Relaxed structures from a DFT study of these cases:
- MoF6 adsorbed on a full inhibitor layer of butanal (bound by butanal → C4H7O* + ½ H2; 5.6 per nm²) on bare TiN(100)
- the reaction MoF6 → MoF6* (between the inhibitors) at a full inhibitor layer of butanal (bound by butanal → C4H7O* + ½ H2; 5.6 per nm²) on bare TiN(100)
- the reaction [C4H7O]* + MoF6 → F* + [C4H7O]MoF5* at a full inhibitor layer of butanal (bound by butanal → C4H7O* + ½ H2; 5.6 per nm²) on bare TiN(100)
- MoF6 adsorbed on a full inhibitor layer of butanal (bound by butanal → C4H7O* + ½ H2; 5.6 per nm²), less one molecule per cell, on bare TiN(100)
- the reaction [C4H7O]* + MoF6 → F* + [C4H7O]MoF5* at a full inhibitor layer of butanal (bound by butanal → C4H7O* + ½ H2; 5.6 per nm²), less one molecule per cell, on bare TiN(100)
- the reaction MoF6 → MoF6* (between the inhibitors) at a full inhibitor layer of butanal (bound by butanal → C4H7O* + ½ H2; 5.6 per nm²), less one molecule per cell, on bare TiN(100)

They can include metastable forms and reference structures, such as a clean host or a free molecule. Learned potentials proposed many of the starting structures, and made any amorphous part.

A slab (C40F6H70MoN80O10Ti80), relaxed in r2SCAN+rVV10 with the first 80 atoms held:
287
Lattice="13.3585 0 0 0 13.3585 0 0 0 30" pbc="T T F"
N 0 0 6
N 6.679 0 6
Ti 4.676 0.668 6
Ti 11.355 0.668 6
N 2.672 1.336 6
N 9.351 1.336 6
Ti 0.668 2.004 6
Ti 7.347 2.004 6
N 5.343 2.672 6
N 12.023 2.672 6
Ti 3.34 3.34 6
Ti 10.019 3.34 6
N 1.336 4.008 6
N 8.015 4.008 6
Ti 6.011 4.676 6
Ti 12.691 4.676 6
N 4.008 5.343 6
N 10.687 5.343 6
Ti 2.004 6.011 6
Ti 8.683 6.011 6
N 0 6.679 6
N 6.679 6.679 6
Ti 4.676 7.347 6
Ti 11.355 7.347 6
N 2.672 8.015 6
N 9.351 8.015 6
Ti 0.668 8.683 6
Ti 7.347 8.683 6
N 5.343 9.351 6
N 12.023 9.351 6
Ti 3.34 10.019 6
Ti 10.019 10.019 6
N 1.336 10.687 6
N 8.015 10.687 6
Ti 6.011 11.355 6
Ti 12.691 11.355 6
N 4.008 12.023 6
N 10.687 12.023 6
Ti 2.004 12.691 6
Ti 8.683 12.691 6
Ti 0 0 8.112
Ti 6.679 0 8.112
N 4.676 0.668 8.112
N 11.355 0.668 8.112
Ti 2.672 1.336 8.112
Ti 9.351 1.336 8.112
N 0.668 2.004 8.112
N 7.347 2.004 8.112
Ti 5.343 2.672 8.112
Ti 12.023 2.672 8.112
N 3.34 3.34 8.112
N 10.019 3.34 8.112
Ti 1.336 4.008 8.112
Ti 8.015 4.008 8.112
N 6.011 4.676 8.112
N 12.691 4.676 8.112
Ti 4.008 5.343 8.112
Ti 10.687 5.343 8.112
N 2.004 6.011 8.112
N 8.683 6.011 8.112
Ti 0 6.679 8.112
Ti 6.679 6.679 8.112
N 4.676 7.347 8.112
N 11.355 7.347 8.112
Ti 2.672 8.015 8.112
Ti 9.351 8.015 8.112
N 0.668 8.683 8.112
N 7.347 8.683 8.112
Ti 5.343 9.351 8.112
Ti 12.023 9.351 8.112
N 3.34 10.019 8.112
N 10.019 10.019 8.112
Ti 1.336 10.687 8.112
Ti 8.015 10.687 8.112
N 6.011 11.355 8.112
N 12.691 11.355 8.112
Ti 4.008 12.023 8.112
Ti 10.687 12.023 8.112
N 2.004 12.691 8.112
N 8.683 12.691 8.112
N 6.675 0.002 10.235
Ti 4.652 0.645 10.22
Ti 11.352 0.686 10.219
N 9.352 1.336 10.242
Ti 0.679 1.998 10.208
Ti 7.371 2.032 10.209
N 5.341 2.664 10.242
Ti 3.341 3.361 10.22
Ti 10.021 3.356 10.218
Ti 6.004 4.675 10.218
Ti 12.684 4.699 10.233
Ti 2.001 5.994 10.229
Ti 8.715 6.009 10.227
N 6.688 6.686 10.242
Ti 4.67 7.35 10.215
N 2.661 8.025 10.249
Ti 0.63 8.67 10.231
Ti 7.353 8.72 10.225
Ti 3.361 10.046 10.23
Ti 10.018 9.983 10.23
Ti 6 11.321 10.216
Ti 12.689 11.34 10.225
N 10.683 12.017 10.235
Ti 2.01 12.688 10.218
Ti 8.674 12.669 10.208
N 13.356 13.353 10.244
N 2.675 1.339 10.252
N 12.028 2.677 10.257
N 1.33 4.005 10.262
N 8.016 4.018 10.267
N 4.006 5.348 10.261
N 10.693 5.35 10.266
N 0.003 6.679 10.273
Ti 11.361 7.347 10.25
N 9.348 8.009 10.276
N 5.342 9.344 10.265
N 12.016 9.346 10.273
N 1.336 10.68 10.26
N 8.017 10.689 10.262
N 4.011 12.022 10.265
Ti 6.68 0.011 12.201
N 0.672 1.98 12.232
Ti 5.348 2.689 12.241
Ti 6.661 6.667 12.21
Ti 2.681 8.026 12.219
Ti 10.687 12.036 12.209
Ti 13.339 0.027 12.341
N 4.691 0.686 12.33
N 11.335 0.657 12.325
Ti 9.343 1.333 12.304
N 7.326 1.989 12.285
Ti 12.031 2.646 12.347
N 3.351 3.336 12.296
N 10.046 3.338 12.266
N 6.033 4.678 12.316
N 12.704 4.669 12.28
N 2.029 6.008 12.322
N 8.661 6.003 12.301
N 4.669 7.342 12.296
N 11.36 7.344 12.303
N 0.673 8.699 12.334
N 7.334 8.686 12.291
N 3.324 10.018 12.335
N 10.006 10.027 12.307
Ti 1.304 10.73 12.29
N 6.015 11.364 12.276
N 12.666 11.362 12.304
N 2.007 12.68 12.277
N 8.683 12.712 12.303
Ti 2.685 1.311 12.351
Ti 1.345 3.981 12.371
Ti 8.012 4.005 12.467
Ti 3.99 5.353 12.543
Ti 9.321 8.019 12.547
Ti 4.031 12.019 12.528
Ti 10.711 5.334 12.551
Ti 0.019 6.672 12.589
Ti 5.358 9.334 12.563
Ti 12.007 9.339 12.56
Ti 8.009 10.724 12.551
F 2.406 1.341 14.303
F 12.358 2.43 14.302
F 1.172 3.602 14.305
O 8.245 3.638 14.338
O 10.796 5.343 14.348
O 0.096 0.112 14.408
O 4.203 5.228 14.362
O 0.264 6.643 14.377
O 9.097 7.882 14.37
O 5.299 9.249 14.362
O 11.816 9.36 14.379
O 7.955 10.893 14.356
O 4.131 12.17 14.352
C 9.131 2.727 14.706
H 2.12 11.848 14.704
H 7.871 1.043 14.816
H 8.179 6.1 14.799
C 8.901 1.392 14.858
H 10.137 3.109 14.886
H 10.918 0.688 15.041
C 0.106 12.238 14.998
C 5.13 4.628 15.116
H 10.275 10.492 15.12
C 1.18 11.438 15.054
H 5.081 0.422 15.198
C 8.468 7.066 15.223
H 2.002 7.355 15.227
H 6.026 5.23 15.293
C 1.206 6.612 15.336
H 9.679 12.805 15.251
Mo 0.71 1.88 15.427
C 11.098 9.832 15.402
H 12.508 11.956 15.44
C 4.41 12.943 15.406
C 9.937 0.487 15.481
H 4.102 2.845 15.528
H 0.455 9.464 15.484
C 11.066 5.834 15.561
H 11.208 6.914 15.583
C 4.828 9.411 15.598
C 7.615 10.633 15.617
C 5.024 3.406 15.657
H 2.18 9.683 15.708
H 7.587 9.573 15.856
C 1.208 10.163 15.855
H 4.718 10.449 15.898
H 4.651 7.383 16.096
C 1.218 5.718 16.328
H 7.307 12.611 16.264
F 2.07 2.678 16.423
H 7.02 3.362 16.4
H 0.405 5.002 16.375
C 4.514 8.411 16.428
C 8.258 7.313 16.522
C 7.303 11.557 16.533
H 6.171 1.843 16.571
F 12.837 2.605 16.643
C 6.048 2.929 16.643
H 11.037 4.003 16.57
C 3.878 12.74 16.616
F 0.939 0.498 16.683
C 11.149 5.077 16.657
C 11.353 9.547 16.685
H 3.178 11.918 16.719
H 12.157 8.852 16.912
C 10.032 0.672 16.997
H 8.631 8.238 16.953
H 7.783 5.316 17.075
H 3.081 6.346 17.124
H 10.372 1.682 17.231
H 2.803 4.621 17.157
C 2.321 5.59 17.319
H 6.478 6.457 17.322
C 7.563 6.333 17.418
C 0.978 10.399 17.353
H 10.747 13.329 17.433
H 9.064 0.514 17.474
H 9.7 10.62 17.487
H 0.075 10.988 17.515
H 3.559 1.202 17.651
C 4.087 0.256 17.811
H 2.89 8.333 17.8
C 3.931 8.676 17.778
C 10.661 10.221 17.826
H 1.805 10.942 17.811
H 5.147 0.507 17.916
H 0.869 9.448 17.88
H 3.893 9.757 17.941
C 6.873 11.18 17.914
C 11.464 5.637 18.008
H 12.508 5.972 18.039
H 5.779 11.257 17.978
C 5.669 3.303 18.08
H 7.109 10.124 18.085
H 11.252 11.096 18.134
H 5.648 4.389 18.187
H 10.869 6.541 18.178
H 4.679 2.93 18.344
H 6.39 2.9 18.797
C 1.847 5.659 18.77
H 4.734 6.925 18.788
H 9.858 8.466 18.831
C 7.926 6.47 18.891
C 4.683 8.008 18.926
H 7.206 13.095 18.882
H 11.879 3.75 18.974
H 1.099 4.887 18.967
H 1.396 6.629 18.997
H 5.705 8.383 18.991
C 7.479 12.045 19.017
H 8.569 11.986 19.021
H 2.494 12.83 19.043
H 10.202 4.267 19.126
C 11.236 4.62 19.12
H 8.977 6.246 19.07
C 10.483 9.331 19.051
C 3.573 12.985 19.1
H 7.736 7.485 19.248
H 4.046 12.018 19.293
H 11.45 8.957 19.4
H 2.678 5.502 19.461
H 7.329 5.79 19.502
H 4.186 8.199 19.88
H 10.022 9.881 19.874
H 3.773 0.272 19.957
H 7.117 11.734 19.998
H 11.455 5.045 20.102

A slab (C40F6H70MoN80O10Ti80, net moment 2 μB), relaxed in r2SCAN+rVV10 with the first 80 atoms held:
287
Lattice="13.3585 0 0 0 13.3585 0 0 0 30" pbc="T T F"
N 0 0 6
N 6.679 0 6
Ti 4.676 0.668 6
Ti 11.355 0.668 6
N 2.672 1.336 6
N 9.351 1.336 6
Ti 0.668 2.004 6
Ti 7.347 2.004 6
N 5.343 2.672 6
N 12.023 2.672 6
Ti 3.34 3.34 6
Ti 10.019 3.34 6
N 1.336 4.008 6
N 8.015 4.008 6
Ti 6.011 4.676 6
Ti 12.691 4.676 6
N 4.008 5.343 6
N 10.687 5.343 6
Ti 2.004 6.011 6
Ti 8.683 6.011 6
N 0 6.679 6
N 6.679 6.679 6
Ti 4.676 7.347 6
Ti 11.355 7.347 6
N 2.672 8.015 6
N 9.351 8.015 6
Ti 0.668 8.683 6
Ti 7.347 8.683 6
N 5.343 9.351 6
N 12.023 9.351 6
Ti 3.34 10.019 6
Ti 10.019 10.019 6
N 1.336 10.687 6
N 8.015 10.687 6
Ti 6.011 11.355 6
Ti 12.691 11.355 6
N 4.008 12.023 6
N 10.687 12.023 6
Ti 2.004 12.691 6
Ti 8.683 12.691 6
Ti 0 0 8.112
Ti 6.679 0 8.112
N 4.676 0.668 8.112
N 11.355 0.668 8.112
Ti 2.672 1.336 8.112
Ti 9.351 1.336 8.112
N 0.668 2.004 8.112
N 7.347 2.004 8.112
Ti 5.343 2.672 8.112
Ti 12.023 2.672 8.112
N 3.34 3.34 8.112
N 10.019 3.34 8.112
Ti 1.336 4.008 8.112
Ti 8.015 4.008 8.112
N 6.011 4.676 8.112
N 12.691 4.676 8.112
Ti 4.008 5.343 8.112
Ti 10.687 5.343 8.112
N 2.004 6.011 8.112
N 8.683 6.011 8.112
Ti 0 6.679 8.112
Ti 6.679 6.679 8.112
N 4.676 7.347 8.112
N 11.355 7.347 8.112
Ti 2.672 8.015 8.112
Ti 9.351 8.015 8.112
N 0.668 8.683 8.112
N 7.347 8.683 8.112
Ti 5.343 9.351 8.112
Ti 12.023 9.351 8.112
N 3.34 10.019 8.112
N 10.019 10.019 8.112
Ti 1.336 10.687 8.112
Ti 8.015 10.687 8.112
N 6.011 11.355 8.112
N 12.691 11.355 8.112
Ti 4.008 12.023 8.112
Ti 10.687 12.023 8.112
N 2.004 12.691 8.112
N 8.683 12.691 8.112
N 6.674 0.002 10.235
Ti 4.651 0.646 10.217
Ti 11.352 0.688 10.212
N 9.352 1.336 10.242
Ti 0.679 1.999 10.208
Ti 7.372 2.033 10.21
N 5.341 2.665 10.243
Ti 3.338 3.362 10.217
Ti 10.023 3.356 10.218
Ti 6.004 4.675 10.218
Ti 12.685 4.696 10.233
Ti 2 5.994 10.225
Ti 8.714 6.009 10.226
N 6.688 6.686 10.242
Ti 4.67 7.35 10.215
N 2.661 8.025 10.25
Ti 0.629 8.672 10.231
Ti 7.353 8.719 10.224
Ti 3.358 10.047 10.23
Ti 10.017 9.982 10.228
Ti 6 11.321 10.215
Ti 12.692 11.34 10.223
N 10.684 12.018 10.234
Ti 2.01 12.686 10.215
Ti 8.674 12.67 10.207
N 13.356 13.354 10.245
N 2.675 1.339 10.254
N 12.029 2.677 10.26
N 1.33 4.005 10.267
N 8.017 4.018 10.267
N 4.007 5.348 10.26
N 10.694 5.35 10.265
N 0.002 6.679 10.272
Ti 11.36 7.347 10.251
N 9.348 8.009 10.275
N 5.341 9.344 10.264
N 12.015 9.346 10.273
N 1.335 10.68 10.263
N 8.017 10.69 10.262
N 4.011 12.022 10.263
Ti 6.682 0.01 12.2
N 0.671 1.978 12.233
Ti 5.351 2.688 12.242
Ti 6.661 6.668 12.21
Ti 2.681 8.027 12.22
Ti 10.685 12.037 12.207
N 4.691 0.686 12.323
N 11.336 0.657 12.314
Ti 9.34 1.334 12.304
N 7.326 1.989 12.286
N 3.35 3.335 12.29
N 10.049 3.337 12.264
N 6.034 4.677 12.312
N 12.705 4.668 12.278
N 2.028 6.007 12.319
N 8.661 6.004 12.3
N 4.668 7.342 12.296
N 11.359 7.345 12.301
N 0.672 8.7 12.334
N 7.333 8.687 12.29
N 3.323 10.017 12.333
N 10.004 10.028 12.304
Ti 1.302 10.727 12.305
N 6.014 11.364 12.275
N 12.663 11.364 12.3
N 2.01 12.683 12.263
N 8.683 12.713 12.302
Ti 13.342 0.02 12.358
Ti 2.684 1.312 12.369
Ti 12.032 2.644 12.373
Ti 1.343 3.986 12.399
Ti 8.011 4.005 12.469
Ti 3.99 5.354 12.542
Ti 4.033 12.021 12.528
Ti 10.711 5.336 12.554
Ti 0.018 6.673 12.593
Ti 9.318 8.019 12.552
Ti 5.357 9.334 12.564
Ti 12.003 9.34 12.562
Ti 8.009 10.724 12.55
F 2.436 1.319 14.291
F 12.334 2.432 14.294
O 8.251 3.637 14.337
F 1.192 3.654 14.296
O 10.801 5.356 14.344
O 4.121 12.174 14.346
O 0.099 0.061 14.372
O 4.211 5.217 14.356
O 0.267 6.641 14.376
O 9.084 7.881 14.372
O 5.29 9.252 14.361
O 11.804 9.363 14.376
O 7.952 10.892 14.354
H 2.105 11.75 14.607
C 9.14 2.729 14.706
H 7.885 1.043 14.814
H 8.223 6.072 14.803
C 8.915 1.393 14.854
H 10.144 3.115 14.889
H 10.933 0.683 15.016
C 1.167 11.368 14.995
C 0.123 12.216 15
C 5.138 4.6 15.098
H 10.273 10.506 15.122
H 5.075 0.407 15.221
C 8.46 7.055 15.22
H 2 7.352 15.236
H 9.691 12.805 15.239
H 6.051 5.181 15.252
C 1.206 6.606 15.34
C 11.089 9.836 15.401
C 4.388 12.937 15.412
C 9.957 0.486 15.467
Mo 0.726 1.885 15.47
H 4.064 2.855 15.549
H 0.457 9.399 15.473
H 12.557 11.977 15.529
C 11.058 5.841 15.565
H 11.17 6.923 15.599
C 4.818 9.413 15.598
C 7.595 10.647 15.613
C 5.006 3.387 15.653
H 2.175 9.641 15.7
C 1.199 10.115 15.833
H 7.548 9.59 15.858
H 4.7 10.451 15.895
H 4.659 7.385 16.099
H 7.32 12.634 16.244
C 1.219 5.706 16.326
H 7.004 3.317 16.394
H 0.412 4.982 16.37
C 4.514 8.411 16.429
F 2.102 2.634 16.502
H 11.096 3.992 16.536
C 8.204 7.308 16.51
C 7.291 11.583 16.52
H 6.136 1.808 16.564
C 6.026 2.894 16.635
C 11.165 5.067 16.647
C 3.823 12.735 16.606
F 0.835 0.469 16.743
F 12.857 2.672 16.694
C 11.337 9.538 16.682
H 3.105 11.927 16.684
H 8.523 8.251 16.943
H 12.134 8.835 16.908
C 10.075 0.668 16.981
H 7.741 5.3 17.023
H 2.815 4.612 17.13
H 3.078 6.341 17.126
H 10.426 1.676 17.21
C 2.327 5.574 17.31
H 6.439 6.432 17.32
C 0.962 10.376 17.325
C 7.526 6.307 17.394
H 10.798 13.324 17.402
H 9.114 0.512 17.475
H 9.692 10.626 17.48
H 0.064 10.973 17.478
H 3.488 1.182 17.654
C 4.019 0.238 17.812
H 2.89 8.33 17.802
C 3.93 8.676 17.78
C 10.642 10.206 17.825
H 1.789 10.919 17.779
H 5.077 0.491 17.93
H 0.844 9.433 17.866
H 3.888 9.758 17.94
C 6.843 11.226 17.9
C 11.475 5.602 18.008
H 5.751 11.327 17.954
C 5.647 3.272 18.072
H 12.525 5.913 18.051
H 7.054 10.166 18.082
H 5.634 4.358 18.179
H 10.897 6.515 18.186
H 11.244 11.065 18.153
H 4.653 2.906 18.331
H 6.364 2.863 18.789
C 1.857 5.61 18.764
H 4.729 6.928 18.798
H 9.81 8.44 18.784
H 7.217 13.143 18.847
H 11.854 3.693 18.94
H 1.122 4.823 18.947
C 7.916 6.412 18.863
C 4.684 8.012 18.929
H 8.973 6.196 19.014
H 1.393 6.57 19.011
H 5.708 8.383 18.987
C 10.434 9.298 19.032
H 8.547 11.998 19.018
C 7.459 12.087 18.999
H 2.412 12.801 19.014
H 10.182 4.231 19.092
C 11.222 4.569 19.1
C 3.49 12.956 19.09
H 7.722 7.414 19.25
H 3.962 11.989 19.285
H 2.693 5.452 19.448
H 11.39 8.915 19.397
H 7.34 5.708 19.467
H 4.192 8.212 19.883
H 9.956 9.838 19.852
H 3.674 0.239 19.952
H 7.075 11.799 19.98
H 11.438 4.973 20.091

A slab (C40F6H70MoN80O10Ti80), relaxed in r2SCAN+rVV10 with the first 80 atoms held:
287
Lattice="13.3585 0 0 0 13.3585 0 0 0 30" pbc="T T F"
N 0 0 6
N 6.679 0 6
Ti 4.676 0.668 6
Ti 11.355 0.668 6
N 2.672 1.336 6
N 9.351 1.336 6
Ti 0.668 2.004 6
Ti 7.347 2.004 6
N 5.343 2.672 6
N 12.023 2.672 6
Ti 3.34 3.34 6
Ti 10.019 3.34 6
N 1.336 4.008 6
N 8.015 4.008 6
Ti 6.011 4.676 6
Ti 12.691 4.676 6
N 4.008 5.343 6
N 10.687 5.343 6
Ti 2.004 6.011 6
Ti 8.683 6.011 6
N 0 6.679 6
N 6.679 6.679 6
Ti 4.676 7.347 6
Ti 11.355 7.347 6
N 2.672 8.015 6
N 9.351 8.015 6
Ti 0.668 8.683 6
Ti 7.347 8.683 6
N 5.343 9.351 6
N 12.023 9.351 6
Ti 3.34 10.019 6
Ti 10.019 10.019 6
N 1.336 10.687 6
N 8.015 10.687 6
Ti 6.011 11.355 6
Ti 12.691 11.355 6
N 4.008 12.023 6
N 10.687 12.023 6
Ti 2.004 12.691 6
Ti 8.683 12.691 6
Ti 0 0 8.112
Ti 6.679 0 8.112
N 4.676 0.668 8.112
N 11.355 0.668 8.112
Ti 2.672 1.336 8.112
Ti 9.351 1.336 8.112
N 0.668 2.004 8.112
N 7.347 2.004 8.112
Ti 5.343 2.672 8.112
Ti 12.023 2.672 8.112
N 3.34 3.34 8.112
N 10.019 3.34 8.112
Ti 1.336 4.008 8.112
Ti 8.015 4.008 8.112
N 6.011 4.676 8.112
N 12.691 4.676 8.112
Ti 4.008 5.343 8.112
Ti 10.687 5.343 8.112
N 2.004 6.011 8.112
N 8.683 6.011 8.112
Ti 0 6.679 8.112
Ti 6.679 6.679 8.112
N 4.676 7.347 8.112
N 11.355 7.347 8.112
Ti 2.672 8.015 8.112
Ti 9.351 8.015 8.112
N 0.668 8.683 8.112
N 7.347 8.683 8.112
Ti 5.343 9.351 8.112
Ti 12.023 9.351 8.112
N 3.34 10.019 8.112
N 10.019 10.019 8.112
Ti 1.336 10.687 8.112
Ti 8.015 10.687 8.112
N 6.011 11.355 8.112
N 12.691 11.355 8.112
Ti 4.008 12.023 8.112
Ti 10.687 12.023 8.112
N 2.004 12.691 8.112
N 8.683 12.691 8.112
N 6.677 0 10.227
Ti 4.645 0.65 10.215
Ti 11.371 0.654 10.216
N 9.355 1.333 10.242
Ti 0.689 1.976 10.206
Ti 7.348 2.026 10.204
N 5.341 2.668 10.24
N 12.026 2.679 10.231
Ti 3.344 3.353 10.209
Ti 10 3.36 10.203
N 1.33 4.008 10.246
Ti 6.018 4.68 10.23
Ti 12.693 4.725 10.215
Ti 2.002 6.02 10.232
Ti 8.698 6.008 10.23
Ti 4.666 7.334 10.244
Ti 11.362 7.35 10.245
Ti 0.643 8.649 10.24
Ti 7.347 8.702 10.227
Ti 3.363 10.03 10.228
Ti 10.033 9.998 10.228
N 1.338 10.678 10.249
Ti 6.005 11.338 10.208
Ti 12.691 11.361 10.23
N 10.688 12.015 10.235
Ti 2.003 12.705 10.225
Ti 8.687 12.671 10.215
N 2.676 1.341 10.263
N 8.011 4.013 10.264
N 4.008 5.344 10.28
N 10.69 5.352 10.26
N 0 6.684 10.281
N 6.683 6.683 10.272
N 2.668 8.02 10.276
N 9.351 8.013 10.274
N 5.344 9.342 10.259
N 12.026 9.352 10.273
N 8.021 10.688 10.262
N 4.006 12.023 10.256
N 0.004 13.353 10.255
N 0.651 1.984 12.246
Ti 12.027 2.654 12.19
N 3.338 3.338 12.226
N 10.052 3.333 12.25
Ti 1.33 10.703 12.219
Ti 10.698 12.044 12.221
Ti 6.679 13.354 12.192
N 4.684 0.654 12.276
N 11.349 0.678 12.334
Ti 9.338 1.329 12.294
N 7.336 1.976 12.274
Ti 5.365 2.666 12.337
N 6.031 4.672 12.347
N 12.678 4.658 12.28
N 2.012 6.01 12.327
N 8.668 5.988 12.267
Ti 6.661 6.664 12.33
N 4.673 7.312 12.325
N 11.343 7.358 12.319
Ti 2.687 8.012 12.349
N 7.327 8.711 12.267
N 3.326 10.048 12.27
N 10.029 10.032 12.311
N 6.018 11.373 12.29
N 12.7 11.371 12.315
N 2.009 12.693 12.322
N 8.689 12.709 12.316
Ti 2.682 1.35 12.384
Ti 1.331 4.009 12.406
Ti 8.015 3.995 12.432
N 0.675 8.696 12.354
Ti 5.372 9.373 12.412
Ti 4.001 5.295 12.467
Ti 9.361 8.027 12.453
Ti 8.023 10.716 12.542
Ti 0.01 0.025 12.599
Ti 10.674 5.327 12.553
Ti 13.35 6.662 12.623
Ti 12.034 9.364 12.599
Ti 4.01 12.051 12.581
F 1.263 3.755 14.166
O 5.185 2.586 14.328
O 8.277 3.587 14.308
O 8.989 7.941 14.284
O 5.105 9.269 14.286
O 0.054 0.114 14.381
F 2.813 1.702 14.357
F 3.935 4.901 14.363
O 10.543 5.346 14.358
O 13.286 6.462 14.419
O 11.999 9.431 14.422
O 7.973 10.82 14.364
O 4.005 12.122 14.393
C 9.156 2.69 14.696
H 7.917 0.989 14.82
H 3.436 7.093 14.804
C 7.789 7.784 14.821
C 3.894 9.19 14.78
C 8.941 1.353 14.854
H 10.159 3.085 14.903
H 7.695 5.679 14.889
C 3.08 8.112 14.94
C 7.156 6.607 15.051
H 7.298 8.711 15.116
H 3.492 10.137 15.127
H 9.883 12.806 15.119
H 10.983 0.816 15.207
H 13.289 4.626 15.315
H 10.233 9.47 15.436
H 6.701 12.024 15.44
C 9.983 0.476 15.49
C 5.812 2.869 15.505
C 13.244 5.685 15.519
C 10.43 5.964 15.536
C 7.497 11.277 15.522
H 6.435 3.747 15.591
H 10.928 6.928 15.575
H 1.026 7.909 15.555
C 11.312 9.491 15.567
C 3.603 12.399 15.642
C 0.156 0.236 15.712
H 5.27 5.806 15.695
H 2.805 13.132 15.713
Mo 3.74 3.022 15.782
H 5.417 7.543 15.826
C 1.957 8.331 15.914
H 5.262 0.892 15.987
C 5.956 6.607 15.954
H 1.796 9.412 16.02
H 13.174 11.585 16.005
H 0.373 1.245 16.058
F 2.268 4.049 16.313
C 5.539 1.846 16.436
C 0.009 12.53 16.504
H 9.244 4.553 16.565
C 9.78 5.496 16.606
H 4.928 11.09 16.604
H 8.705 10.069 16.703
C 7.935 10.835 16.707
C 4.136 11.826 16.73
C 13.145 6.157 16.762
C 11.886 9.561 16.775
H 12.971 9.571 16.834
F 2.96 1.703 16.934
H 13.062 7.227 16.911
C 9.862 0.467 17.014
H 0.276 3.349 17.187
H 11.892 3.698 17.238
F 4.388 4.088 17.237
H 2.504 6.65 17.174
H 8.842 0.229 17.32
C 2.357 7.729 17.263
H 10.116 1.45 17.42
C 6.343 6.474 17.426
H 10.536 13.086 17.452
H 7.866 2.79 17.635
H 7.002 5.621 17.584
H 3.295 8.172 17.608
C 12.843 3.827 17.763
H 6.871 7.367 17.765
C 5.96 1.781 17.871
C 9.772 6.272 17.886
H 10.686 6.869 17.934
H 8.945 6.993 17.887
H 6.637 12.021 17.897
H 6.359 0.776 18.044
C 13.145 5.301 17.983
H 5.453 6.332 18.041
H 1.598 7.906 18.031
H 10.184 9.096 17.981
C 7.425 11.277 18.034
C 0.052 12.523 17.993
C 11.126 9.644 18.065
C 3.679 12.14 18.116
H 2.895 12.899 18.071
H 1.084 1.054 18.308
C 6.993 2.813 18.294
H 6.564 3.812 18.27
H 6.112 9.574 18.338
H 2.394 10.399 18.34
H 10.844 10.686 18.272
H 0.862 11.86 18.318
H 12.687 1.15 18.408
H 12.499 12.034 18.358
H 5.067 1.858 18.5
H 0.768 5.393 18.47
C 0.191 0.527 18.648
H 8.228 11.773 18.594
H 12.775 3.316 18.724
H 12.431 5.718 18.702
H 4.503 12.595 18.681
C 6.909 10.102 18.864
C 3.201 10.902 18.876
H 4.006 10.176 18.998
H 8.687 4.871 19.135
C 9.647 5.392 19.125
H 12.21 8.066 19.097
H 7.71 9.381 19.051
H 10.433 4.635 19.153
C 11.933 9.112 19.245
H 7.34 2.616 19.31
H 12.858 9.682 19.368
H 0.244 0.429 19.734
H 6.525 10.435 19.83
H 2.838 11.17 19.871
H 9.713 5.986 20.038
H 11.369 9.182 20.176
